Relaxed point defects in CsAuTe (Pmma)

Each is one defect in a periodic cell, named by the atoms that it adds and removes. Nearby atoms may have rearranged, and its site needn't be the most stable one. Unless it was free, the lattice is the bulk crystal's, which may come from another functional.

One Te vacancy (Au16Cs16Te15, charge +1, atomic moments summing to 0.5 μB), loosely relaxed in r2SCAN:
47
Lattice="0 10.7991 -7.3075 0 10.7991 7.3075 12.4696 0 -7.3075" pbc="T T T"
Te 7.507 13.501 -9.549
Cs 10.917 5.455 -9.425
Te 7.797 8.103 -9.406
Cs 4.639 10.708 -9.413
Cs 10.848 10.906 -9.285
Cs 10.846 16.083 -9.281
Au 9.016 13.498 -7.407
Au 9.434 2.699 -7.257
Au 12.456 2.697 -7.329
Au 6.235 8.088 -7.312
Au 9.361 8.122 -7.315
Au 12.452 8.193 -7.316
Au 6.07 13.494 -7.344
Au 12.453 18.795 -7.313
Au 9.361 18.868 -7.314
Te 10.76 13.492 -5.503
Cs 1.552 10.728 -5.342
Cs 7.884 5.449 -5.201
Te 4.675 8.102 -5.212
Te 10.91 8.106 -5.206
Cs 7.707 10.768 -5.206
Te 4.591 13.496 -5.174
Cs 7.705 16.222 -5.206
Te 10.909 18.891 -5.204
Te 10.993 2.698 -5.146
Te 1.539 2.694 -2.126
Cs 4.64 5.484 -2.103
Te 7.797 8.094 -2.098
Te 1.552 8.324 -2.09
Cs 10.918 10.737 -2.115
Cs 4.762 10.839 -2.054
Te 7.956 13.497 -2.119
Te 1.55 18.671 -2.089
Cs 4.763 16.152 -2.049
Au 3.097 2.695 -0.029
Au 6.235 8.108 -0.004
Au 3.125 8.193 -0.008
Au 3.034 13.498 0.036
Au 6.415 13.495 -0.012
Au 3.123 18.798 -0.006
Au 0.423 13.502 0.358
Cs 1.554 5.465 1.963
Te 4.794 13.487 2.005
Te 4.674 8.096 2.096
Cs 7.88 10.743 2.107
Cs 1.587 10.696 2.241
Cs 1.59 16.298 2.243
